Relaxed structures from a DFT study of these cases:
- Mo(CO)6 adsorbed on a full inhibitor layer of butyl(dimethylamino)dimethylsilane (bound by SiMe2(nBu)(NMe2) → SiC8H20N* + ½ H2; 2.0 per nm²) on bare W(110)
- the reaction Mo(CO)6 → Mo(CO)6* (between the inhibitors) at a full inhibitor layer of butyl(dimethylamino)dimethylsilane (bound by SiMe2(nBu)(NMe2) → SiC8H20N* + ½ H2; 2.0 per nm²) on bare W(110)
- Mo(CO)6 adsorbed on a full inhibitor layer of butyl(dimethylamino)dimethylsilane (bound by SiMe2(nBu)(NMe2) → SiC8H20N* + ½ H2; 2.0 per nm²), less one molecule per cell, on bare W(110)
- the reaction Mo(CO)6 → Mo(CO)5* + CO* at a full inhibitor layer of butyl(dimethylamino)dimethylsilane (bound by SiMe2(nBu)(NMe2) → SiC8H20N* + ½ H2; 2.0 per nm²), less one molecule per cell, on bare W(110)

They can include metastable forms and reference structures, such as a clean host or a free molecule. Learned potentials proposed many of the starting structures, and made any amorphous part.

A slab (C22H40MoN2O6Si2W84), relaxed in r2SCAN+rVV10 with the first 42 atoms held:
157
Lattice="12.9382 0 0 -5.9863 11.47 0 0 0 27.5" pbc="T T F"
W 3.862 0.273 6
W 11.586 0.819 6
W 6.373 1.365 6
W 1.159 1.912 6
W 8.883 2.458 6
W 3.669 3.004 6
W -1.545 3.55 6
W 6.179 4.096 6
W 0.965 4.643 6
W 8.69 5.189 6
W 3.476 5.735 6
W -1.738 6.281 6
W 5.986 6.827 6
W 0.772 7.374 6
W 8.497 7.92 6
W 3.283 8.466 6
W -1.931 9.012 6
W 5.793 9.558 6
W 0.579 10.104 6
W -4.635 10.651 6
W 3.09 11.197 6
W 0 0 8.235
W 7.724 0.546 8.235
W 2.51 1.092 8.235
W 10.235 1.639 8.235
W 5.021 2.185 8.235
W -0.193 2.731 8.235
W 7.531 3.277 8.235
W 2.317 3.823 8.235
W 10.042 4.37 8.235
W 4.828 4.916 8.235
W -0.386 5.462 8.235
W 7.338 6.008 8.235
W 2.124 6.554 8.235
W -3.09 7.101 8.235
W 4.635 7.647 8.235
W -0.579 8.193 8.235
W 7.145 8.739 8.235
W 1.931 9.285 8.235
W -3.283 9.832 8.235
W 4.441 10.378 8.235
W -0.772 10.924 8.235
W 3.854 0.263 10.48
W 11.587 0.827 10.479
W 6.369 1.365 10.469
W 1.16 1.91 10.49
W 8.877 2.463 10.467
W 3.668 3.003 10.478
W -1.56 3.542 10.477
W 6.178 4.099 10.469
W 0.96 4.628 10.481
W 8.697 5.199 10.474
W 3.472 5.725 10.474
W -1.724 6.286 10.479
W 5.985 6.829 10.464
W 0.778 7.367 10.461
W 8.501 7.93 10.483
W 3.285 8.469 10.461
W -1.932 9.006 10.48
W 5.8 9.57 10.476
W 0.573 10.092 10.472
W -4.635 10.654 10.453
W 3.097 11.213 10.476
W 7.705 0.546 12.615
W 2.546 1.077 12.611
W 5.02 2.194 12.637
W 7.5 3.302 12.602
W 10.021 4.402 12.621
W 4.844 4.921 12.633
W -0.377 5.431 12.625
W 7.315 6.019 12.643
W 2.156 6.539 12.581
W 4.641 7.632 12.631
W 7.113 8.752 12.602
W 1.957 9.293 12.61
W 4.446 10.398 12.63
W -0.77 10.904 12.636
W 12.916 0.021 12.691
W 10.19 1.651 12.734
W -0.165 2.72 12.652
W 2.343 3.828 12.737
W -3.138 7.111 12.671
W -0.527 8.166 12.699
W -3.258 9.809 12.696
C 0.078 1.199 14.609
C -3.264 8.636 14.622
H -0.045 2.334 14.695
H -3.215 7.496 14.718
H -0.509 11.181 14.846
N -0.42 8.05 15.041
H 4.382 10 14.954
N 10.162 1.714 15.109
O 2.284 3.989 15.101
H 0.154 6.015 15.068
H 1.168 9.473 15.056
H 8.661 0.209 15.241
H 1.027 1.065 15.15
H 9.516 3.727 15.193
H -4.188 8.821 15.182
H 6.76 9.332 15.23
H 1.662 7.777 15.292
H 8.072 1.881 15.372
H -1.672 3.517 15.403
H -1.578 6.289 15.39
H 4.921 7.663 15.432
H 3.268 0.681 15.501
H 5.385 2.012 15.502
C 0.896 8.522 15.533
C 10.293 3.092 15.648
C -0.576 6.678 15.571
H 7.304 6.904 15.61
Si -1.779 9.106 15.643
Si 11.557 0.679 15.663
C 8.881 1.198 15.653
C 4.981 10.369 15.816
C -1.048 10.826 15.758
C 6.076 9.343 16.096
C 4.055 0.496 16.245
C 2.22 4.194 16.235
C 5.537 7.934 16.307
C 4.864 1.777 16.444
C 6.636 6.899 16.48
H -0.223 10.694 16.471
H 4.185 2.616 16.618
H 6.231 5.889 16.561
H -0.364 6.661 16.646
H 0.882 8.669 16.62
H 4.261 10.366 16.649
H 8.919 1.138 16.75
H 10.149 3.1 16.734
H 6.684 9.642 16.96
H 3.559 0.216 17.18
H 4.859 7.929 17.168
C 11.938 1.147 17.446
H 7.239 7.099 17.372
C -2.13 8.636 17.433
H 6.565 0.868 17.456
H -0.546 2.135 17.522
H -2.535 7.626 17.525
C 5.871 1.701 17.584
H 6.468 2.612 17.647
H -2.884 9.321 17.835
H 12.654 0.43 17.855
H 11.055 1.126 18.091
H -1.25 8.714 18.078
C 0.045 4.588 18.23
C 2.21 6.543 18.219
Mo 2.092 4.5 18.289
O -1.095 4.682 18.269
O 2.328 7.676 18.321
H 5.367 1.561 18.545
C 4.134 4.57 18.532
C 2.093 2.472 18.629
O 5.247 4.682 18.757
O 2.121 1.365 18.91
C 1.933 4.709 20.313
O 1.833 4.821 21.446

A slab (C22H40MoN2O6Si2W84), relaxed in r2SCAN+rVV10 with the first 42 atoms held:
157
Lattice="12.9382 0 0 -5.9863 11.47 0 0 0 27.5" pbc="T T F"
W 3.862 0.273 6
W 11.586 0.819 6
W 6.373 1.365 6
W 1.159 1.912 6
W 8.883 2.458 6
W 3.669 3.004 6
W -1.545 3.55 6
W 6.179 4.096 6
W 0.965 4.643 6
W 8.69 5.189 6
W 3.476 5.735 6
W -1.738 6.281 6
W 5.986 6.827 6
W 0.772 7.374 6
W 8.497 7.92 6
W 3.283 8.466 6
W -1.931 9.012 6
W 5.793 9.558 6
W 0.579 10.104 6
W -4.635 10.651 6
W 3.09 11.197 6
W 0 0 8.235
W 7.724 0.546 8.235
W 2.51 1.092 8.235
W 10.235 1.639 8.235
W 5.021 2.185 8.235
W -0.193 2.731 8.235
W 7.531 3.277 8.235
W 2.317 3.823 8.235
W 10.042 4.37 8.235
W 4.828 4.916 8.235
W -0.386 5.462 8.235
W 7.338 6.008 8.235
W 2.124 6.554 8.235
W -3.09 7.101 8.235
W 4.635 7.647 8.235
W -0.579 8.193 8.235
W 7.145 8.739 8.235
W 1.931 9.285 8.235
W -3.283 9.832 8.235
W 4.441 10.378 8.235
W -0.772 10.924 8.235
W 3.855 0.263 10.48
W 11.587 0.827 10.479
W 6.369 1.365 10.469
W 1.16 1.91 10.489
W 8.877 2.463 10.467
W 3.668 3.003 10.478
W -1.56 3.543 10.477
W 6.177 4.099 10.47
W 0.96 4.628 10.482
W 8.697 5.2 10.474
W 3.473 5.726 10.474
W -1.724 6.286 10.479
W 5.985 6.829 10.464
W 0.778 7.367 10.461
W 8.501 7.93 10.483
W 3.285 8.469 10.462
W -1.932 9.005 10.479
W 5.801 9.57 10.476
W 0.573 10.091 10.472
W -4.635 10.654 10.452
W 3.097 11.213 10.476
W 7.705 0.546 12.615
W 2.547 1.077 12.611
W 5.02 2.193 12.637
W 7.501 3.302 12.601
W 10.022 4.402 12.621
W 4.844 4.921 12.632
W -0.377 5.431 12.626
W 7.316 6.019 12.643
W 2.156 6.539 12.581
W 4.641 7.632 12.631
W 7.114 8.752 12.602
W 1.956 9.293 12.61
W 4.446 10.399 12.631
W -0.77 10.904 12.636
W 12.917 0.02 12.691
W 10.189 1.651 12.733
W -0.165 2.72 12.652
W 2.342 3.827 12.735
W -3.139 7.112 12.672
W -0.527 8.167 12.699
W -3.257 9.809 12.695
C 0.073 1.198 14.61
C -3.268 8.637 14.621
H -0.048 2.334 14.694
H -3.216 7.496 14.715
H -0.511 11.18 14.847
H 4.372 10.003 14.94
N -0.425 8.051 15.044
N 10.158 1.716 15.107
O 2.281 3.991 15.112
H 0.146 6.015 15.07
H 1.165 9.47 15.063
H 8.652 0.217 15.237
H 1.022 1.062 15.151
H 9.52 3.732 15.188
H -4.192 8.82 15.181
H 6.753 9.328 15.247
H 1.656 7.773 15.294
H 8.07 1.892 15.369
H -1.669 3.516 15.403
H -1.586 6.29 15.386
H 4.91 7.667 15.384
H 3.265 0.683 15.504
H 5.383 2.012 15.49
C 0.891 8.518 15.538
C 8.876 1.206 15.65
C 10.293 3.094 15.645
C -0.584 6.678 15.572
Si -1.784 9.108 15.643
Si 11.55 0.677 15.661
H 7.291 6.901 15.65
C 4.966 10.37 15.807
C -1.051 10.827 15.759
C 6.051 9.336 16.098
C 4.055 0.501 16.244
C 2.214 4.198 16.246
C 5.498 7.929 16.282
C 4.865 1.782 16.435
H 6.166 5.876 16.527
C 6.582 6.884 16.487
H -0.227 10.694 16.473
H 4.188 2.622 16.609
H -0.376 6.659 16.647
H 0.877 8.662 16.625
H 4.237 10.37 16.632
H 8.912 1.145 16.746
H 10.146 3.104 16.731
H 6.64 9.623 16.979
H 4.789 7.923 17.118
H 3.562 0.225 17.183
H 6.569 0.874 17.445
C 11.929 1.138 17.445
H 7.141 7.063 17.411
C -2.139 8.639 17.433
H -0.574 2.134 17.529
H -2.55 7.632 17.523
C 5.877 1.709 17.571
H 6.476 2.62 17.627
H 12.66 0.432 17.847
H -2.889 9.328 17.835
H 11.048 1.095 18.093
H -1.259 8.712 18.079
C 0.035 4.586 18.237
C 2.203 6.543 18.236
Mo 2.083 4.499 18.299
O -1.104 4.679 18.273
O 2.322 7.676 18.337
H 5.377 1.577 18.535
C 4.125 4.558 18.546
C 2.082 2.47 18.63
O 5.238 4.662 18.771
O 2.109 1.361 18.902
C 1.92 4.696 20.323
O 1.824 4.798 21.458

A slab (C22H40MoN2O6Si2W84), relaxed in r2SCAN+rVV10 with the first 42 atoms held:
157
Lattice="12.9382 0 0 -5.9863 11.47 0 0 0 27.5" pbc="T T F"
W 3.862 0.273 6
W 11.586 0.819 6
W 6.373 1.365 6
W 1.159 1.912 6
W 8.883 2.458 6
W 3.669 3.004 6
W -1.545 3.55 6
W 6.179 4.096 6
W 0.965 4.643 6
W 8.69 5.189 6
W 3.476 5.735 6
W -1.738 6.281 6
W 5.986 6.827 6
W 0.772 7.374 6
W 8.497 7.92 6
W 3.283 8.466 6
W -1.931 9.012 6
W 5.793 9.558 6
W 0.579 10.104 6
W -4.635 10.651 6
W 3.09 11.197 6
W 0 0 8.235
W 7.724 0.546 8.235
W 2.51 1.092 8.235
W 10.235 1.639 8.235
W 5.021 2.185 8.235
W -0.193 2.731 8.235
W 7.531 3.277 8.235
W 2.317 3.823 8.235
W 10.042 4.37 8.235
W 4.828 4.916 8.235
W -0.386 5.462 8.235
W 7.338 6.008 8.235
W 2.124 6.554 8.235
W -3.09 7.101 8.235
W 4.635 7.647 8.235
W -0.579 8.193 8.235
W 7.145 8.739 8.235
W 1.931 9.285 8.235
W -3.283 9.832 8.235
W 4.441 10.378 8.235
W -0.772 10.924 8.235
W 3.853 0.261 10.481
W 11.586 0.828 10.482
W 6.373 1.365 10.467
W 1.155 1.902 10.479
W 8.878 2.461 10.47
W 3.669 3.004 10.467
W -1.559 3.543 10.478
W 6.178 4.097 10.471
W 0.958 4.634 10.47
W 8.697 5.196 10.473
W 3.477 5.735 10.466
W -1.724 6.289 10.479
W 5.986 6.826 10.467
W 0.777 7.371 10.468
W 8.501 7.928 10.482
W 3.283 8.469 10.463
W -1.932 9.003 10.485
W 5.801 9.569 10.477
W 0.571 10.091 10.475
W -4.634 10.651 10.459
W 3.098 11.213 10.475
W 7.698 0.546 12.617
W 2.541 1.081 12.614
W 5.014 2.19 12.634
W 7.499 3.302 12.609
W 2.35 3.821 12.633
W 10.022 4.398 12.623
W 4.83 4.914 12.644
W -0.367 5.433 12.623
W 7.307 6.013 12.641
W 2.161 6.532 12.595
W 4.639 7.638 12.631
W 7.111 8.75 12.608
W 1.956 9.288 12.615
W 4.445 10.4 12.628
W -0.777 10.906 12.63
W 12.913 0.018 12.693
W 10.191 1.651 12.738
W -0.145 2.724 12.654
W -3.138 7.105 12.662
W -0.527 8.186 12.73
W -3.253 9.803 12.71
C 0.09 1.221 14.592
C -3.32 8.568 14.621
H -0.003 2.362 14.679
H -3.298 7.421 14.688
H 0.279 6.065 15.035
H 1.043 1.086 15.121
N 10.186 1.763 15.126
N -0.457 8.05 15.102
H -4.267 8.743 15.148
H 4.378 10.104 15.06
H 9.54 3.778 15.162
H -1.029 11.245 15.171
H 8.684 0.263 15.29
H -1.474 6.192 15.342
H 1.648 8.002 15.32
H 6.718 9.331 15.333
H 0.949 9.635 15.275
H 8.097 1.935 15.386
H -1.645 3.571 15.374
H 3.62 1.905 15.46
C 10.319 3.153 15.629
C -0.505 6.641 15.559
H 4.826 7.748 15.581
C 0.802 8.618 15.647
Si 11.592 0.748 15.696
C 8.905 1.258 15.682
H 7.135 6.841 15.8
Si -1.896 8.959 15.757
C 4.99 10.456 15.916
H -3.535 11.285 15.904
O 2.505 4.822 16.133
C -1.448 10.75 16.064
C 6.047 9.394 16.205
C 3.31 0.071 16.539
C 3.499 1.586 16.505
C 5.443 8.017 16.453
H -0.305 6.575 16.636
H 10.175 3.19 16.716
C 6.489 6.937 16.68
H 0.782 8.632 16.745
H 8.943 1.219 16.781
H 6.029 5.96 16.845
H 4.28 10.494 16.756
H -0.657 10.787 16.822
H 5.625 1.701 16.915
H 2.574 2.059 16.855
H 6.676 9.685 17.057
C 2.25 4.857 17.243
C 4.685 2.087 17.316
H 4.751 3.177 17.282
H 4.756 8.072 17.308
C 12.06 1.307 17.433
H -0.446 2.31 17.432
H -2.62 7.214 17.42
H 7.12 7.167 17.543
C -2.285 8.252 17.459
H -2.941 11.228 17.556
H -0.111 0.628 17.82
H -3.098 8.836 17.9
H 11.227 1.293 18.141
H -1.436 8.313 18.147
H 4.616 1.78 18.365
O -1.305 4.794 18.644
C -0.185 4.851 18.865
O 1.735 8.14 19.14
C 1.767 6.997 19.164
Mo 1.826 4.951 19.259
C 1.897 2.901 19.447
O 1.936 1.771 19.599
C 3.851 5.039 19.62
O 4.975 5.09 19.811
C 1.435 5.073 21.269
O 1.214 5.145 22.387

A slab (C16H40N2Si2W84), relaxed in r2SCAN+rVV10 with the first 42 atoms held:
144
Lattice="12.9382 0 0 -5.9863 11.47 0 0 0 27.5" pbc="T T F"
W 3.862 0.273 6
W 11.586 0.819 6
W 6.373 1.365 6
W 1.159 1.912 6
W 8.883 2.458 6
W 3.669 3.004 6
W -1.545 3.55 6
W 6.179 4.096 6
W 0.965 4.643 6
W 8.69 5.189 6
W 3.476 5.735 6
W -1.738 6.281 6
W 5.986 6.827 6
W 0.772 7.374 6
W 8.497 7.92 6
W 3.283 8.466 6
W -1.931 9.012 6
W 5.793 9.558 6
W 0.579 10.104 6
W -4.635 10.651 6
W 3.09 11.197 6
W 0 0 8.235
W 7.724 0.546 8.235
W 2.51 1.092 8.235
W 10.235 1.639 8.235
W 5.021 2.185 8.235
W -0.193 2.731 8.235
W 7.531 3.277 8.235
W 2.317 3.823 8.235
W 10.042 4.37 8.235
W 4.828 4.916 8.235
W -0.386 5.462 8.235
W 7.338 6.008 8.235
W 2.124 6.554 8.235
W -3.09 7.101 8.235
W 4.635 7.647 8.235
W -0.579 8.193 8.235
W 7.145 8.739 8.235
W 1.931 9.285 8.235
W -3.283 9.832 8.235
W 4.441 10.378 8.235
W -0.772 10.924 8.235
W 3.853 0.261 10.48
W 11.586 0.828 10.481
W 6.373 1.364 10.466
W 1.155 1.903 10.479
W 8.878 2.461 10.47
W 3.67 3.005 10.467
W -1.559 3.543 10.478
W 6.179 4.096 10.47
W 0.958 4.635 10.47
W 8.696 5.196 10.472
W 3.477 5.734 10.469
W -1.724 6.289 10.478
W 5.985 6.825 10.468
W 0.776 7.371 10.468
W 8.501 7.928 10.48
W 3.282 8.468 10.465
W -1.932 9.004 10.484
W 5.801 9.569 10.477
W 0.571 10.09 10.475
W -4.634 10.652 10.459
W 3.097 11.213 10.475
W 7.698 0.546 12.616
W 2.541 1.082 12.613
W 5.013 2.191 12.634
W 7.497 3.302 12.607
W 2.351 3.822 12.636
W 10.021 4.399 12.621
W -0.366 5.432 12.623
W 7.306 6.013 12.64
W 2.162 6.529 12.601
W 4.64 7.639 12.632
W 7.111 8.751 12.606
W 1.957 9.286 12.615
W 4.445 10.4 12.628
W -0.777 10.905 12.631
W 12.913 0.021 12.693
W 10.189 1.651 12.736
W -0.144 2.725 12.654
W 4.827 4.914 12.65
W -3.138 7.106 12.659
W -0.525 8.185 12.732
W -3.253 9.804 12.707
C 0.089 1.232 14.595
C -3.318 8.571 14.612
H 0 2.373 14.68
H -3.29 7.423 14.681
H 1.041 1.096 15.123
N 10.178 1.763 15.119
H 9.513 3.772 15.144
H 0.275 6.058 15.064
N -0.461 8.043 15.113
H -4.264 8.741 15.141
H 4.404 10.102 15.056
H -1.031 11.248 15.156
H 8.692 0.248 15.287
H -1.485 6.187 15.32
H 1.644 7.991 15.32
H 6.766 9.391 15.304
H 0.945 9.624 15.309
H 8.086 1.913 15.375
H -1.67 3.58 15.359
H 3.623 1.918 15.467
H 4.917 7.753 15.548
C 10.297 3.156 15.615
C -0.522 6.633 15.568
Si 11.591 0.762 15.698
C 8.901 1.247 15.676
H 7.236 6.888 15.737
C 0.8 8.601 15.662
Si -1.898 8.965 15.752
C 5.014 10.462 15.909
H -3.529 11.303 15.922
C -1.443 10.755 16.053
C 6.099 9.424 16.181
C 5.532 8.03 16.419
C 3.327 0.083 16.545
C 3.527 1.598 16.515
H -0.351 6.561 16.65
C 6.605 6.974 16.629
H 10.15 3.198 16.701
H 8.937 1.213 16.774
H 6.168 5.99 16.807
H 0.787 8.591 16.762
H 4.31 10.478 16.755
H -0.642 10.79 16.801
H 5.666 1.695 16.862
H 2.621 2.083 16.896
H 6.726 9.723 17.032
C 4.741 2.084 17.293
H 4.805 3.174 17.267
H 4.849 8.058 17.276
C 12.026 1.322 17.442
H -2.666 7.235 17.404
H -0.513 2.337 17.468
H 7.25 7.223 17.477
C -2.322 8.27 17.45
H -2.911 11.237 17.565
H -0.133 0.659 17.832
H -3.142 8.86 17.868
H 11.181 1.267 18.134
H -1.491 8.324 18.159
H 4.697 1.771 18.34

A slab (C16H40N2Si2W84), relaxed in r2SCAN+rVV10 with the first 42 atoms held:
144
Lattice="12.9382 0 0 -5.9863 11.47 0 0 0 27.5" pbc="T T F"
W 3.862 0.273 6
W 11.586 0.819 6
W 6.373 1.365 6
W 1.159 1.912 6
W 8.883 2.458 6
W 3.669 3.004 6
W -1.545 3.55 6
W 6.179 4.096 6
W 0.965 4.643 6
W 8.69 5.189 6
W 3.476 5.735 6
W -1.738 6.281 6
W 5.986 6.827 6
W 0.772 7.374 6
W 8.497 7.92 6
W 3.283 8.466 6
W -1.931 9.012 6
W 5.793 9.558 6
W 0.579 10.104 6
W -4.635 10.651 6
W 3.09 11.197 6
W 0 0 8.235
W 7.724 0.546 8.235
W 2.51 1.092 8.235
W 10.235 1.639 8.235
W 5.021 2.185 8.235
W -0.193 2.731 8.235
W 7.531 3.277 8.235
W 2.317 3.823 8.235
W 10.042 4.37 8.235
W 4.828 4.916 8.235
W -0.386 5.462 8.235
W 7.338 6.008 8.235
W 2.124 6.554 8.235
W -3.09 7.101 8.235
W 4.635 7.647 8.235
W -0.579 8.193 8.235
W 7.145 8.739 8.235
W 1.931 9.285 8.235
W -3.283 9.832 8.235
W 4.441 10.378 8.235
W -0.772 10.924 8.235
W 3.851 0.263 10.472
W 11.582 0.83 10.489
W 6.374 1.362 10.465
W 1.157 1.905 10.473
W 8.885 2.456 10.487
W 3.67 3.005 10.47
W -1.559 3.532 10.487
W 6.182 4.094 10.476
W 0.964 4.643 10.465
W 8.7 5.193 10.464
W 3.479 5.734 10.472
W -1.726 6.292 10.478
W 5.984 6.824 10.467
W 0.773 7.372 10.467
W 8.498 7.925 10.476
W 3.281 8.464 10.463
W -1.935 9.006 10.482
W 5.795 9.564 10.484
W 0.567 10.09 10.472
W -4.635 10.645 10.453
W 3.101 11.215 10.483
W 7.702 0.526 12.603
W 2.52 1.082 12.601
W 5.017 2.192 12.623
W -0.159 2.772 12.639
W 7.529 3.289 12.608
W 2.326 3.813 12.637
W 10.028 4.409 12.619
W -0.38 5.459 12.623
W 7.299 6.007 12.63
W 2.153 6.531 12.609
W 4.632 7.632 12.648
W 7.094 8.741 12.625
W 1.952 9.269 12.61
W 4.421 10.351 12.63
W -0.796 10.907 12.625
W 4.826 4.911 12.652
W -3.15 7.112 12.656
W -0.547 8.192 12.742
W -3.272 9.819 12.691
W 6.919 11.454 12.657
W 10.209 1.652 12.864
C -0.748 1.461 14.369
H -0.115 0.526 14.612
H -0.009 2.301 14.633
C -3.415 8.617 14.596
H -3.354 7.476 14.688
H 7.569 0.572 15.026
H -0.883 11.269 15.021
H 7.704 2.919 15.138
H 0.155 6.104 15.148
N -0.545 8.102 15.114
H -4.373 8.786 15.112
N 9.381 1.638 15.266
H 0.89 9.655 15.3
H 2.673 0.338 15.444
H 9.244 3.759 15.41
H -1.603 6.268 15.354
H 1.551 8.011 15.369
H 3.001 11.026 15.404
H 4.332 2.156 15.47
C 8.507 0.51 15.614
C -0.641 6.708 15.614
C 8.672 2.868 15.663
C 0.715 8.647 15.678
Si -1.975 9.08 15.692
Si 11.062 1.515 15.848
C -1.43 10.866 15.899
H 5.405 10.577 16.15
C 3.429 0.369 16.245
H -1.475 3.925 16.175
C 3.898 1.811 16.42
H 3.025 2.452 16.586
H 8.207 0.555 16.672
H 8.455 2.861 16.74
H -0.497 6.672 16.701
H -0.688 10.859 16.708
C -1.445 3.046 16.825
H 0.678 8.666 16.777
C 5.316 11.421 16.849
H 2.919 0.036 17.159
H 0.478 0.367 17.162
H -0.422 2.954 17.201
H 5.838 1.477 17.345
C -2.377 8.499 17.437
C 4.908 2.016 17.54
H -2.755 7.475 17.454
H 4.44 11.21 17.472
H 5.161 3.073 17.644
C 12.547 0.029 17.741
H 10.832 3.217 17.677
H 7.252 9.465 17.653
H -3.163 9.139 17.845
H -1.524 8.562 18.119
C 6.907 10.174 18.414
H 12.389 0.79 18.514
H 4.516 1.667 18.5
H 5.995 9.739 18.838
H -4.085 10.825 19.13
C -4.986 10.337 19.51
H -4.689 9.376 19.934
H -5.371 10.959 20.321

A slab (C22H40MoN2O6Si2W84), relaxed in r2SCAN+rVV10 with the first 42 atoms held:
157
Lattice="12.9382 0 0 -5.9863 11.47 0 0 0 27.5" pbc="T T F"
W 3.862 0.273 6
W 11.586 0.819 6
W 6.373 1.365 6
W 1.159 1.912 6
W 8.883 2.458 6
W 3.669 3.004 6
W -1.545 3.55 6
W 6.179 4.096 6
W 0.965 4.643 6
W 8.69 5.189 6
W 3.476 5.735 6
W -1.738 6.281 6
W 5.986 6.827 6
W 0.772 7.374 6
W 8.497 7.92 6
W 3.283 8.466 6
W -1.931 9.012 6
W 5.793 9.558 6
W 0.579 10.104 6
W -4.635 10.651 6
W 3.09 11.197 6
W 0 0 8.235
W 7.724 0.546 8.235
W 2.51 1.092 8.235
W 10.235 1.639 8.235
W 5.021 2.185 8.235
W -0.193 2.731 8.235
W 7.531 3.277 8.235
W 2.317 3.823 8.235
W 10.042 4.37 8.235
W 4.828 4.916 8.235
W -0.386 5.462 8.235
W 7.338 6.008 8.235
W 2.124 6.554 8.235
W -3.09 7.101 8.235
W 4.635 7.647 8.235
W -0.579 8.193 8.235
W 7.145 8.739 8.235
W 1.931 9.285 8.235
W -3.283 9.832 8.235
W 4.441 10.378 8.235
W -0.772 10.924 8.235
W 6.379 1.363 10.44
W 8.72 5.185 10.443
W 6.024 6.809 10.437
W 0.539 10.097 10.449
W 3.854 0.289 10.475
W 11.577 0.808 10.503
W 1.144 1.925 10.491
W 8.889 2.453 10.459
W 3.663 3.015 10.497
W -1.561 3.534 10.472
W 6.198 4.086 10.462
W 0.96 4.654 10.476
W 3.478 5.744 10.504
W -1.716 6.29 10.465
W 0.772 7.385 10.466
W 8.496 7.917 10.483
W 3.261 8.467 10.458
W -1.941 9.01 10.464
W 5.786 9.555 10.517
W -4.642 10.648 10.476
W 3.095 11.195 10.498
W 7.686 0.589 12.581
W 2.464 1.042 12.635
W -0.177 2.738 12.622
W 7.533 3.287 12.569
W 10.027 4.385 12.605
W 4.882 4.894 12.611
W -0.371 5.441 12.597
W -3.118 7.102 12.605
W 1.87 9.287 12.637
W -0.797 10.89 12.58
W 12.859 0.018 12.75
W 5.045 2.194 12.746
W 7.369 5.96 12.729
W 2.067 6.586 12.7
W 4.797 7.602 12.692
W -0.584 8.207 12.744
W 7.182 8.803 12.663
W -3.266 9.848 12.677
W 4.421 10.4 12.72
W 10.156 1.615 12.762
W 2.384 3.839 12.818
C 3.161 8.023 13.94
C 3.31 2.424 14.006
C 5.819 6.548 14.185
O 3.068 9.37 14.33
C -3.653 8.54 14.483
C 0.046 1.38 14.593
H 0.083 2.526 14.628
H -3.534 7.394 14.566
O 4.387 2.238 14.734
O 6.97 6.281 14.75
H 9.32 3.851 14.896
Mo 3.68 6.047 14.887
H -0.12 6.035 15.009
H 8.308 8.623 14.995
H 1.008 1.21 15.09
N 10.129 1.894 15.101
N -0.792 8.041 15.088
H -1.849 3.789 15.224
H 8.016 1.845 15.283
H -1.865 6.209 15.311
H -1.181 11.264 15.302
H 8.808 0.253 15.411
H 0.612 9.61 15.422
H 2.63 0.528 15.495
C 10.126 3.333 15.459
C 2.141 4.94 15.487
C -0.885 6.628 15.534
H 1.27 7.969 15.518
H 4.784 10.259 15.511
C 8.888 1.308 15.676
Si -2.245 8.976 15.684
Si 11.619 1.101 15.83
C 0.416 8.596 15.764
C 4.855 4.734 15.88
O 1.323 4.311 16.031
H 7.175 9.923 16.12
C -1.76 10.737 16.074
C 5.226 10.829 16.333
C 2.999 0.11 16.434
H 9.908 3.482 16.523
O 5.592 4.148 16.535
H 5.428 8.187 16.461
H -0.678 6.54 16.606
C 3.357 6.937 16.656
H 8.882 1.406 16.77
H -3.802 10.955 16.824
H 0.285 8.589 16.853
C 6.402 10.022 16.893
H -1.094 10.65 16.943
H 7.693 7.451 17.096
H 4.445 10.888 17.103
H 4.19 1.746 17.152
H -0.57 3.037 17.256
C 5.911 8.649 17.328
C 3.273 1.226 17.44
C -0.892 2.008 17.415
H 2.471 1.97 17.375
H -3.021 7.255 17.37
C -2.631 8.273 17.381
O 3 7.378 17.659
H 6.872 10.542 17.738
H -0.055 1.484 17.887
C 6.962 7.698 17.866
H -3.375 8.901 17.874
H -1.735 8.288 18.007
H 11.22 2.003 18.132
H 5.121 8.79 18.073
H 6.504 6.759 18.185
H 7.492 8.12 18.725
C 3.374 0.71 18.869
H -1.823 11.43 18.972
H 2.437 0.242 19.184
H 3.596 1.515 19.571
